Relaxed structures: ScOBr on ZrSeS

In the stack, the two sheets are strained by up to about 3% to share a cell.

The stack (Br24O24S14Sc24Se14Zr14), relaxed in r2SCAN+rVV10:
114
Lattice="13.102 0 0 3.5473 12.8863 0 0 0 26.2148" pbc="T T F"
Se 1.139 1.833 6.999
Se 7.691 1.833 6.999
Se 4.453 3.674 6.999
Se 11.005 3.673 6.999
Se 7.767 5.514 6.997
Se 14.319 5.514 6.998
Se 4.532 7.355 6.997
Se 11.081 7.355 6.997
Se 7.846 9.197 6.997
Se 14.396 9.197 6.996
Se 4.609 11.038 6.997
Se 11.16 11.038 6.998
Se 7.924 12.879 6.998
Se 14.474 12.879 6.999
Zr 3.318 1.839 8.622
Zr 9.869 1.838 8.622
Zr 6.632 3.68 8.622
Zr 13.184 3.679 8.621
Zr 3.396 5.52 8.62
Zr 9.946 5.521 8.62
Zr 6.71 7.361 8.619
Zr 13.26 7.361 8.618
Zr 3.474 9.201 8.616
Zr 10.024 9.201 8.618
Zr 6.788 11.042 8.618
Zr 13.339 11.043 8.618
Zr 3.551 12.884 8.62
Zr 10.102 12.883 8.62
S 2.172 0.008 10.007
S 8.726 0.011 10.014
S 5.487 1.852 10.011
S 12.039 1.852 10.018
S 2.249 3.694 10.018
S 8.799 3.696 10.01
S 5.561 5.534 10.012
S 12.114 5.539 10.003
S 2.329 7.381 9.998
S 8.873 7.374 10.005
S 5.646 9.22 9.999
S 12.188 9.213 9.999
S 8.961 11.058 10.007
S 15.506 11.053 10
Br 6.858 0.169 13.395
Br 1.695 1.25 13.399
Br 9.637 2.314 13.397
Br 4.472 3.394 13.394
Br 12.412 4.458 13.403
Br 7.252 5.54 13.394
Br 2.08 6.606 13.407
Br 10.03 7.689 13.4
Br 4.852 8.757 13.404
Br 12.803 9.839 13.405
Br 7.627 10.907 13.398
Br 15.573 11.99 13.405
Sc 0.311 0.172 15.39
Sc 8.248 1.244 15.388
Sc 3.084 2.317 15.388
Sc 11.024 3.392 15.389
Sc 5.86 4.465 15.387
Sc 13.797 5.537 15.391
Sc 8.635 6.614 15.388
Sc 3.47 7.687 15.392
Sc 11.409 8.76 15.391
Sc 6.246 9.836 15.39
Sc 14.185 10.909 15.391
Sc 9.02 11.981 15.388
O 4.279 0.706 16.013
O 12.218 1.781 16.016
O 7.054 2.855 16.015
O 1.89 3.927 16.015
O 9.829 5.003 16.014
O 4.665 6.076 16.014
O 12.604 7.149 16.014
O 7.441 8.225 16.014
O 15.379 9.298 16.015
O 10.215 10.37 16.014
O 5.052 11.446 16.013
O 12.99 12.519 16.015
O 6.86 0.169 16.602
O 1.698 1.244 16.603
O 9.635 2.319 16.602
O 4.472 3.39 16.602
O 12.41 4.464 16.604
O 7.248 5.54 16.602
O 2.082 6.612 16.604
O 10.022 7.687 16.603
O 4.859 8.762 16.604
O 12.797 9.834 16.604
O 7.634 10.908 16.603
O 15.573 11.983 16.604
Sc 10.83 0.707 17.229
Sc 5.666 1.78 17.229
Sc 13.605 2.854 17.229
Sc 8.442 3.929 17.229
Sc 3.278 5.001 17.229
Sc 11.217 6.076 17.229
Sc 6.053 7.151 17.229
Sc 13.991 8.223 17.229
Sc 8.828 9.297 17.229
Sc 3.664 10.372 17.229
Sc 11.603 11.445 17.229
Sc 6.439 12.519 17.228
Br 4.279 0.707 19.217
Br 12.218 1.78 19.217
Br 7.054 2.854 19.216
Br 1.89 3.928 19.217
Br 9.83 5.002 19.216
Br 4.665 6.076 19.217
Br 12.603 7.15 19.217
Br 7.441 8.223 19.217
Br 15.379 9.297 19.216
Br 10.215 10.372 19.217
Br 5.052 11.445 19.216
Br 12.99 12.519 19.217
